Relaxed structures from a DFT study of one CH4 molecule in amorphous silicon oxycarbide with 9% C and no H (modelled as Si42C10O64)

They can include metastable forms, forms that only their symmetry keeps from distorting, and reference structures, such as a clean host or a free molecule. Many lattices were held, and may come from another functional. Learned potentials proposed many of the starting structures, and made any amorphous part.

A cell of the film with one added CH4 (11 C, 4 H, 64 O and 42 Si atoms), relaxed in r2SCAN+rVV10:
121
Lattice="11.4653 -0.0098 0.0348 -0.0104 11.7536 -0.1837 0.0364 -0.1831 11.8966" pbc="T T T"
Si 0.873 6.26 -0.054
Si 11.274 8.864 -0.091
O 1.083 7.868 -0.018
Si 8.134 8.589 0.122
O 3.356 0.603 0.294
Si 2.554 3.948 0.343
Si 5.314 9.458 0.26
O 0.197 10.321 0.423
O 9.262 5.413 0.537
Si 5.579 3.933 0.606
O 1.13 3.329 0.836
Si 8.719 3.946 0.963
C 9.798 8.248 0.961
O 3.921 9.223 1.109
C 6.919 9.491 1.22
Si 9.99 6.461 1.546
C 3.901 3.921 1.604
C 7.88 1.142 1.68
C 0.276 5.875 1.68
C 7.033 4.066 1.792
Si 3.141 0.198 1.861
O 4.126 6.773 1.946
Si 0.369 10.877 1.917
O 11.171 0.582 2.022
Si 0.169 3.954 2.011
Si 7.495 11.159 2.014
C 9.943 3.23 2.133
O 9.081 10.798 2.209
O 1.953 10.968 2.151
O 4.555 11.405 2.21
Si 9.794 1.361 2.371
Si 3.756 8.282 2.423
O 6.801 6.849 2.493
Si 9.638 9.3 2.524
O 2.847 1.544 2.657
Si 6.97 2.459 2.747
Si 6.872 8.444 2.738
Si 3.899 5.391 2.761
O 2.159 8.107 2.872
Si 3.914 2.678 3.042
O 9.357 6.202 3.037
O 11.145 9.773 2.997
Si 6.74 5.359 3.138
Si 1.237 6.716 3.132
O 5.436 2.11 3.196
O 8.391 8.712 3.43
O 0.841 3.548 3.455
C 5.245 8.947 3.548
O 6.732 11.276 3.49
O 5.225 5.007 3.601
Si 5.171 10.779 3.565
O 9.898 1.539 4.047
Si 9.443 3.125 3.958
C 2.494 5.671 3.984
O 7.817 2.886 4.087
O 0.047 6.777 4.281
O 3.266 3.154 4.483
Si 10.087 6.004 4.487
Si 1.893 4.046 4.582
O 7.429 5.421 4.612
O 10.035 4.381 4.807
O 4.181 11.22 4.776
O 4.602 6.969 5.126
Si 5.495 8.272 5.246
Si 3.092 6.594 5.467
O 9.34 6.731 5.71
O 6.959 7.778 5.72
Si 7.759 6.378 5.869
O 2.165 7.897 5.882
O 1.148 4.09 6.041
Si 4.146 10.645 6.297
O 4.979 9.262 6.394
O 3.401 5.762 6.839
H 10.535 1.808 6.863
O 2.681 10.293 6.892
H 9.126 0.743 7.04
H 8.888 2.507 6.972
O 7.515 5.588 7.243
Si 1.993 8.847 7.22
O 5.028 -0.045 7.278
C 9.548 1.71 7.322
Si 0.907 4.453 7.612
O 0.474 9.165 7.689
O 1.269 6 8.036
O 10.848 4.544 8.205
Si 2.839 6.364 8.245
H 9.635 1.786 8.408
O 2.845 7.987 8.366
O 1.918 3.489 8.458
O 10.304 7.294 8.515
O 9.494 10.04 8.609
Si 5.803 0.043 8.665
O 6.627 1.426 8.691
Si 10.672 8.868 8.719
Si 7.477 5.336 8.836
O 6.882 10.62 8.777
O 4.586 3.071 8.854
Si 10.44 5.809 9.213
O 7.027 3.859 9.26
Si 3.237 3.772 9.369
O 3.467 5.412 9.387
O 6.381 6.382 9.418
Si 6.01 2.662 9.54
O 8.9 5.502 9.568
Si 8.272 10.521 9.633
O 4.566 0.196 9.727
O 11.102 8.957 10.255
O 11.373 5.784 10.585
O 8.313 0.158 10.745
O 8.266 9.27 10.657
O 3.034 3.094 10.833
Si 6.098 6.584 10.998
O 5.252 7.972 11.154
Si 4.774 0.459 11.315
C 5.92 2.051 11.38
O 5.452 10.761 11.505
O 8.642 2.752 11.56
O 5.562 5.138 11.578
Si 7.736 1.385 11.729
O 7.51 6.962 11.698
O 2.318 5.312 11.761

A cell of the film with one added CH4 (11 C, 4 H, 64 O and 42 Si atoms), relaxed in r2SCAN+rVV10:
121
Lattice="11.4653 -0.0098 0.0348 -0.0104 11.7536 -0.1837 0.0364 -0.1831 11.8966" pbc="T T T"
Si 0.858 6.265 -0.06
Si 11.258 8.871 -0.094
O 1.066 7.874 -0.024
Si 8.118 8.593 0.12
O 3.342 0.611 0.29
Si 2.54 3.955 0.336
Si 5.298 9.465 0.256
O 0.178 10.328 0.421
O 9.247 5.419 0.532
Si 5.564 3.94 0.6
O 1.116 3.335 0.83
Si 8.704 3.952 0.956
C 9.782 8.253 0.958
O 3.905 9.23 1.103
C 6.903 9.497 1.216
Si 9.975 6.466 1.542
C 3.886 3.927 1.598
C 7.865 1.148 1.677
C 0.262 5.881 1.674
C 7.018 4.073 1.785
Si 3.125 0.205 1.856
O 4.111 6.78 1.938
Si 0.353 10.883 1.915
O 11.155 0.588 2.026
Si 0.155 3.96 2.005
Si 7.479 11.165 2.01
C 9.929 3.236 2.127
O 1.937 10.974 2.147
O 9.065 10.804 2.207
O 4.538 11.412 2.206
Si 9.777 1.367 2.371
Si 3.74 8.289 2.417
O 6.785 6.856 2.487
Si 9.622 9.305 2.522
O 2.83 1.551 2.653
Si 6.954 2.468 2.741
Si 6.855 8.451 2.734
Si 3.885 5.399 2.754
O 2.142 8.114 2.865
Si 3.898 2.686 3.037
O 9.342 6.206 3.032
O 11.129 9.778 2.995
Si 6.726 5.366 3.133
Si 1.222 6.723 3.126
O 5.42 2.117 3.189
O 8.375 8.717 3.426
O 0.825 3.555 3.451
C 5.227 8.953 3.543
O 6.714 11.282 3.485
O 5.21 5.015 3.595
Si 5.153 10.785 3.562
Si 9.426 3.137 3.948
O 9.876 1.551 4.047
C 2.48 5.68 3.977
O 7.8 2.9 4.08
O 0.032 6.785 4.275
O 3.249 3.162 4.477
Si 10.072 6.012 4.483
Si 1.879 4.056 4.576
O 7.413 5.431 4.607
O 10.018 4.388 4.804
O 4.163 11.226 4.773
O 4.587 6.975 5.127
Si 5.479 8.279 5.242
Si 3.075 6.601 5.463
O 9.325 6.74 5.704
O 6.945 7.788 5.714
H 0.867 1.085 5.824
Si 7.744 6.388 5.864
O 2.149 7.905 5.878
O 1.136 4.116 6.034
Si 4.131 10.653 6.294
O 4.965 9.271 6.39
H 11.164 -0.039 6.609
C 0.239 0.91 6.702
H 10.98 1.712 6.833
O 3.379 5.769 6.835
O 2.669 10.298 6.893
O 7.5 5.601 7.239
Si 1.979 8.853 7.217
O 5.014 -0.036 7.274
H 0.864 0.856 7.596
Si 0.895 4.455 7.608
O 0.459 9.171 7.685
O 1.251 6.001 8.043
O 10.833 4.538 8.199
Si 2.822 6.368 8.243
O 1.91 3.493 8.45
O 2.828 7.991 8.364
O 10.293 7.297 8.509
O 9.479 10.045 8.605
Si 5.792 0.049 8.66
O 6.622 1.431 8.685
Si 10.657 8.872 8.715
O 4.575 3.073 8.847
Si 7.463 5.344 8.831
O 6.865 10.624 8.775
Si 10.429 5.81 9.206
O 7.013 3.868 9.254
Si 3.228 3.776 9.363
O 3.458 5.416 9.381
O 6.367 6.391 9.414
Si 6.001 2.667 9.534
O 8.888 5.508 9.56
Si 8.256 10.523 9.63
O 4.554 0.206 9.721
O 11.086 8.962 10.251
O 11.358 5.786 10.579
O 8.298 0.16 10.744
O 8.251 9.271 10.653
O 3.022 3.1 10.827
Si 6.082 6.59 10.993
O 5.237 7.979 11.149
Si 4.76 0.467 11.31
C 5.908 2.057 11.374
O 5.436 10.767 11.5
O 8.627 2.757 11.555
O 5.545 5.144 11.571
Si 7.723 1.39 11.725
O 7.494 6.967 11.697
O 2.303 5.319 11.754

A cell of the film with one added CH4 (11 C, 4 H, 64 O and 42 Si atoms), relaxed in r2SCAN+rVV10:
121
Lattice="11.4653 -0.0098 0.0348 -0.0104 11.7536 -0.1837 0.0364 -0.1831 11.8966" pbc="T T T"
O 1.042 7.877 -0.092
Si 8.095 8.602 0.061
O 3.316 0.617 0.232
Si 5.275 9.474 0.197
Si 2.519 3.962 0.277
O 0.171 10.326 0.374
Si 5.542 3.948 0.542
O 9.225 5.427 0.472
O 1.096 3.342 0.771
Si 8.681 3.96 0.898
C 9.761 8.261 0.899
O 3.881 9.24 1.044
C 6.88 9.506 1.157
C 3.865 3.936 1.54
Si 9.953 6.474 1.482
C 7.844 1.157 1.619
C 0.239 5.889 1.614
C 6.996 4.082 1.728
Si 3.103 0.214 1.8
Si 0.134 3.968 1.945
O 4.086 6.789 1.88
Si 0.334 10.888 1.865
O 11.134 0.591 1.965
Si 7.457 11.173 1.951
C 9.908 3.244 2.066
O 9.044 10.811 2.146
O 1.917 10.984 2.101
O 4.517 11.422 2.147
Si 9.759 1.375 2.312
O 6.762 6.865 2.428
Si 3.716 8.299 2.358
Si 9.6 9.313 2.464
O 2.809 1.562 2.594
Si 6.933 2.475 2.683
Si 3.861 5.408 2.696
Si 6.831 8.459 2.675
O 2.118 8.123 2.804
O 11.105 9.785 2.943
Si 3.878 2.695 2.978
O 9.319 6.215 2.972
O 5.4 2.126 3.133
Si 6.703 5.375 3.074
Si 1.198 6.731 3.066
O 0.804 3.564 3.39
O 8.351 8.725 3.367
O 6.693 11.289 3.427
O 5.187 5.026 3.537
C 5.203 8.962 3.485
Si 5.132 10.794 3.503
Si 9.407 3.146 3.888
C 2.456 5.689 3.919
O 9.864 1.562 3.989
O 7.782 2.905 4.021
O 0.008 6.794 4.215
O 3.229 3.172 4.418
Si 10.049 6.021 4.423
Si 1.856 4.063 4.518
O 7.391 5.439 4.547
O 9.998 4.398 4.743
O 4.143 11.237 4.714
O 4.563 6.985 5.072
Si 5.456 8.288 5.184
Si 3.051 6.612 5.404
O 9.302 6.748 5.646
O 6.922 7.796 5.653
Si 7.721 6.396 5.805
O 2.124 7.915 5.819
O 1.11 4.107 5.976
Si 4.108 10.663 6.235
O 4.943 9.281 6.331
O 3.352 5.776 6.774
O 2.644 10.309 6.83
O 4.987 -0.025 7.217
O 7.475 5.61 7.179
Si 1.954 8.865 7.158
Si 0.873 4.464 7.548
O 0.435 9.184 7.629
O 1.226 6.012 7.981
O 10.811 4.547 8.139
Si 2.798 6.378 8.183
O 2.804 8.001 8.303
O 1.889 3.503 8.389
O 10.275 7.307 8.458
O 9.447 10.049 8.543
Si 5.766 0.059 8.603
O 6.598 1.439 8.629
Si 10.632 8.885 8.659
O 6.837 10.631 8.716
O 4.554 3.083 8.788
Si 7.439 5.353 8.772
H 11.202 0.682 9.062
Si 10.407 5.817 9.147
O 6.99 3.876 9.196
Si 3.206 3.786 9.303
O 3.433 5.427 9.321
O 6.345 6.4 9.356
Si 5.978 2.676 9.477
O 8.865 5.516 9.499
Si 8.228 10.531 9.571
O 4.528 0.217 9.664
C 0.098 1.034 10
H 1.188 1.081 9.989
H 11.155 2.015 10.245
O 11.058 8.985 10.196
O 11.336 5.784 10.52
O 8.225 9.28 10.595
O 8.265 0.166 10.686
H 11.246 0.327 10.813
O 3.003 3.11 10.768
Si 6.06 6.599 10.935
O 5.215 7.987 11.091
Si 4.735 0.475 11.253
C 5.884 2.066 11.318
O 5.412 10.776 11.441
O 8.602 2.766 11.495
O 5.524 5.153 11.513
O 7.472 6.975 11.639
Si 7.699 1.398 11.667
O 2.282 5.325 11.695
Si 11.273 8.694 11.743
Si 0.871 6.086 11.775

A cell of the film with one added CH4 (11 C, 4 H, 64 O and 42 Si atoms), relaxed in r2SCAN+rVV10:
121
Lattice="11.4653 -0.0098 0.0348 -0.0104 11.7536 -0.1837 0.0364 -0.1831 11.8966" pbc="T T T"
Si 11.191 8.849 -0.078
Si 0.792 6.244 -0.043
O 0.999 7.852 -0.009
Si 8.053 8.566 0.143
O 3.272 0.574 0.315
Si 5.237 9.443 0.279
Si 2.465 3.936 0.361
O 0.115 10.304 0.441
O 9.191 5.399 0.542
Si 5.497 3.921 0.616
O 1.044 3.314 0.853
Si 8.642 3.932 0.961
C 9.718 8.23 0.977
O 3.842 9.209 1.123
C 6.841 9.474 1.238
C 3.817 3.91 1.611
Si 9.912 6.445 1.557
C 7.813 1.124 1.69
C 0.197 5.863 1.693
C 6.958 4.06 1.788
Si 3.055 0.173 1.881
Si 0.286 10.856 1.936
O 11.092 0.562 2.042
Si 0.085 3.943 2.023
O 4.043 6.761 1.955
Si 7.417 11.143 2.028
C 9.865 3.217 2.134
O 9.002 10.778 2.229
O 1.868 10.942 2.175
O 4.464 11.383 2.238
Si 9.719 1.348 2.386
Si 3.676 8.269 2.438
O 6.724 6.838 2.498
Si 9.557 9.28 2.543
O 2.756 1.527 2.661
Si 6.895 2.449 2.731
Si 3.818 5.378 2.768
Si 6.792 8.43 2.756
O 2.079 8.093 2.887
Si 3.829 2.66 3.031
O 9.276 6.184 3.046
O 11.064 9.75 3.015
O 5.354 2.088 3.141
Si 6.67 5.348 3.14
Si 1.158 6.703 3.145
O 8.311 8.693 3.45
O 0.751 3.537 3.468
O 6.65 11.263 3.503
O 5.152 4.999 3.595
C 5.164 8.929 3.568
Si 5.091 10.761 3.589
Si 9.368 3.121 3.953
C 2.415 5.655 3.995
O 9.824 1.538 4.062
O 7.746 2.883 4.063
O 11.432 6.754 4.327
O 3.181 3.137 4.472
Si 10.007 5.992 4.498
Si 1.812 4.028 4.588
O 7.35 5.415 4.619
O 9.953 4.37 4.817
O 4.112 11.205 4.808
O 4.527 6.94 5.143
Si 5.414 8.248 5.263
H 5.617 3.658 5.458
Si 3.014 6.572 5.482
H 5.892 1.901 5.595
O 9.262 6.719 5.721
O 6.881 7.764 5.737
Si 7.682 6.365 5.883
O 2.087 7.875 5.896
O 1.072 4.066 6.049
C 5.73 2.826 6.146
Si 4.066 10.619 6.324
O 4.89 9.231 6.415
H 4.83 2.73 6.745
H 6.598 3.002 6.781
O 3.319 5.738 6.855
O 2.596 10.269 6.909
Si 1.909 8.823 7.234
O 4.945 -0.083 7.321
O 7.444 5.58 7.261
Si 0.827 4.427 7.62
O 0.388 9.138 7.698
O 1.182 5.975 8.043
O 10.767 4.512 8.214
Si 2.752 6.339 8.259
O 2.756 7.962 8.383
O 1.841 3.464 8.465
O 10.222 7.268 8.531
O 9.409 10.015 8.623
Si 5.719 0.009 8.707
Si 10.588 8.843 8.732
O 6.552 1.387 8.753
O 6.794 10.583 8.812
O 4.498 3.044 8.933
Si 7.396 5.315 8.852
Si 10.361 5.781 9.224
O 6.943 3.838 9.276
Si 3.142 3.751 9.402
O 3.374 5.389 9.405
O 6.302 6.365 9.432
Si 5.934 2.638 9.583
O 8.822 5.473 9.583
Si 8.192 10.493 9.654
O 4.476 0.171 9.759
O 11.023 8.94 10.266
O 11.298 5.759 10.593
O 8.192 9.243 10.678
O 8.238 0.132 10.763
O 2.918 3.067 10.856
Si 6.015 6.568 11.01
O 5.175 7.961 11.166
Si 4.692 0.442 11.344
C 5.842 2.031 11.413
O 5.382 10.75 11.535
O 8.564 2.732 11.563
O 5.471 5.123 11.584
Si 7.664 1.362 11.743
O 7.427 6.94 11.716
O 2.238 5.3 11.777
